Relaxed point defects in TiPd2 (I4/mmm)

Each is one defect in a periodic cell, named by the atoms that it adds and removes. Nearby atoms may have rearranged, and its site needn't be the most stable one. Unless it was free, the lattice is the bulk crystal's, which may come from another functional.

One Pd vacancy (Pd31Ti16), relaxed in r2SCAN:
47
Lattice="-8.1097 1.6219 -4.3406 -3.2439 3.2439 8.6812 -3.2439 9.7317 0" pbc="T T T"
Pd -9.732 6.466 -2.957
Pd -6.595 3.134 -2.903
Pd -9.83 9.845 -2.886
Pd -4.8 1.645 -1.376
Pd -4.854 4.815 -1.369
Pd -8.111 8.128 -1.395
Pd -8.081 4.905 -1.343
Ti -9.755 9.75 -0.074
Ti -6.502 3.224 -0.047
Ti -3.207 3.223 0.042
Ti -9.732 6.484 0.003
Ti -3.256 6.463 0.034
Ti -6.477 9.731 0.031
Ti -6.473 6.513 0.063
Pd -11.361 11.34 1.18
Pd -11.357 8.093 1.342
Pd -8.181 8.162 1.337
Pd -1.509 1.515 1.449
Pd -4.925 4.796 1.366
Pd -8.13 4.859 1.376
Pd -4.742 8.234 1.442
Pd -8.122 11.346 1.353
Pd -6.491 6.534 2.921
Pd -6.559 3.181 2.986
Pd -3.233 3.207 2.958
Pd -3.27 6.435 2.951
Pd -9.715 6.511 3
Pd -6.538 9.709 2.98
Pd -9.806 9.783 2.992
Pd -12.92 12.9 3.01
Ti -4.871 4.842 4.313
Ti -4.855 8.121 4.285
Ti -8.117 11.346 4.34
Ti -4.85 11.331 4.292
Ti -8.095 4.877 4.36
Ti -11.346 8.11 4.371
Ti -8.136 8.094 4.382
Ti -11.375 11.373 4.462
Pd -3.205 3.203 5.718
Pd -6.42 6.528 5.666
Pd -9.698 9.719 5.722
Pd -6.492 9.736 5.71
Pd -9.688 12.985 5.714
Pd -4.857 4.883 7.341
Pd -4.816 8.149 7.333
Pd -8.118 11.329 7.359
Ti -3.224 3.23 8.571
